Relaxed crystal structures

In10SnS14 (Pm), relaxed in r2SCAN:
{"group": "Pm", "cell": {"a": 9.099, "b": 3.913, "c": 17.092, "beta": 101.05}, "sites": [["In", "1a", 0, 0, 0], ["In", "1a", -0.0163, 0, 0.4887], ["In", "1a", 0.2064, 0, 0.9001], ["In", "1a", 0.3797, 0, 0.1494], ["In", "1a", 0.6776, 0, 0.6199], ["In", "1b", 0.0385, 0.5, 0.695], ["In", "1b", 0.0979, 0.5, 0.2376], ["In", "1b", 0.3505, 0.5, 0.5501], ["In", "1b", 0.6566, 0.5, 0.0468], ["In", "1b", 0.8257, 0.5, 0.2903], ["Sn", "1a", 0.6435, 0, 0.823], ["S", "1a", 0.1676, 0, 0.6264], ["S", "1a", 0.2741, 0, 0.2765], ["S", "1a", 0.4556, 0, 0.0052], ["S", "1a", 0.4776, 0, 0.497], ["S", "1a", 0.7617, 0, 0.371], ["S", "1a", 0.8377, 0, 0.1008], ["S", "1a", 0.8838, 0, 0.7508], ["S", "1b", 0.1234, 0.5, 0.4404], ["S", "1b", 0.1704, 0.5, 0.0961], ["S", "1b", 0.2574, 0.5, 0.8173], ["S", "1b", 0.541, 0.5, 0.6833], ["S", "1b", 0.5719, 0.5, 0.1852], ["S", "1b", 0.7848, 0.5, 0.921], ["S", "1b", 0.837, 0.5, 0.5655]]}
